Relaxed crystal structures

Ba3MgO (Pm-3m), relaxed in r2SCAN:
{"group": "Pm-3m", "cell": {"a": 5.601}, "sites": [["Ba", "3c", 0, 0.5, 0.5], ["Mg", "1a", 0, 0, 0], ["O", "1b", 0.5, 0.5, 0.5]]}

Sc6Mg2O (Fm-3m), relaxed in r2SCAN:
{"group": "Fm-3m", "cell": {"a": 9.096}, "sites": [["Sc", "24e", 0.245, 0, 0], ["Mg", "8c", 0.25, 0.25, 0.25], ["O", "4a", 0, 0, 0]]}

Sc6Mg2O (P-3m1), relaxed in r2SCAN:
{"group": "P-3m1", "cell": {"a": 6.433, "c": 5.278}, "sites": [["Sc", "6i", 0.1647, 0.8353, 0.2438], ["Mg", "2d", "1/3", "2/3", 0.7461], ["O", "1a", 0, 0, 0]]}

Sc6Mg3O (R-3m), relaxed in r2SCAN:
{"group": "R-3m", "cell": {"a": 9.685, "c": 15.794}, "sites": [["Sc", "18h", 0.1084, 0.8916, 0.4186], ["Sc", "18h", 0.1111, 0.8889, 0.0788], ["Mg", "18h", 0.1089, 0.8911, 0.7523], ["O", "3a", 0, 0, 0], ["O", "3b", 0, 0, 0.5]]}

Sc2MgO (R-3m), relaxed in r2SCAN:
{"group": "R-3m", "cell": {"a": 3.229, "c": 22.915}, "sites": [["Sc", "6c", 0, 0, 0.2194], ["Mg", "3a", 0, 0, 0], ["O", "3b", 0, 0, 0.5]]}

Sc2MgO (P63/mmc), relaxed in r2SCAN:
{"group": "P6_3/mmc", "cell": {"a": 3.235, "c": 15.351}, "sites": [["Sc", "4f", "1/3", "2/3", 0.0784], ["Mg", "2d", "1/3", "2/3", 0.75], ["O", "2a", 0, 0, 0]]}
